Relaxed crystal structures

La2Th2O7 (Fd-3m), relaxed in r2SCAN+rVV10:
{"group": "Fd-3m", "origin": 2, "cell": {"a": 11.354}, "sites": [["La", "16c", 0, 0, 0], ["Th", "16d", 0.5, 0.5, 0.5], ["O", "8a", 0.125, 0.125, 0.125], ["O", "48f", 0.4019, 0.125, 0.125]]}

Ce2Y2O7 (Fd-3m), relaxed in r2SCAN+rVV10:
{"group": "Fd-3m", "origin": 2, "cell": {"a": 10.732}, "sites": [["Ce", "16c", 0, 0, 0], ["Y", "16d", 0.5, 0.5, 0.5], ["O", "8a", 0.125, 0.125, 0.125], ["O", "48f", 0.3879, 0.125, 0.125]]}

Th4O7 (Fd-3m), relaxed in r2SCAN+rVV10:
{"group": "Fd-3m", "origin": 2, "cell": {"a": 11.161}, "sites": [["Th", "16c", 0, 0, 0], ["Th", "16d", 0.5, 0.5, 0.5], ["O", "8a", 0.125, 0.125, 0.125], ["O", "48f", 0.3765, 0.125, 0.125]]}

U4N7 (Fd-3m), relaxed in r2SCAN+rVV10:
{"group": "Fd-3m", "origin": 2, "cell": {"a": 10.586}, "sites": [["U", "16c", 0, 0, 0], ["U", "16d", 0.5, 0.5, 0.5], ["N", "8a", 0.125, 0.125, 0.125], ["N", "48f", 0.3963, 0.125, 0.125]]}

Sn2Ta2O7 (Fd-3m), relaxed in r2SCAN+rVV10:
{"group": "Fd-3m", "origin": 2, "cell": {"a": 10.6}, "sites": [["Sn", "16c", 0, 0, 0], ["Ta", "16d", 0.5, 0.5, 0.5], ["O", "8a", 0.125, 0.125, 0.125], ["O", "48f", 0.4371, 0.125, 0.125]]}
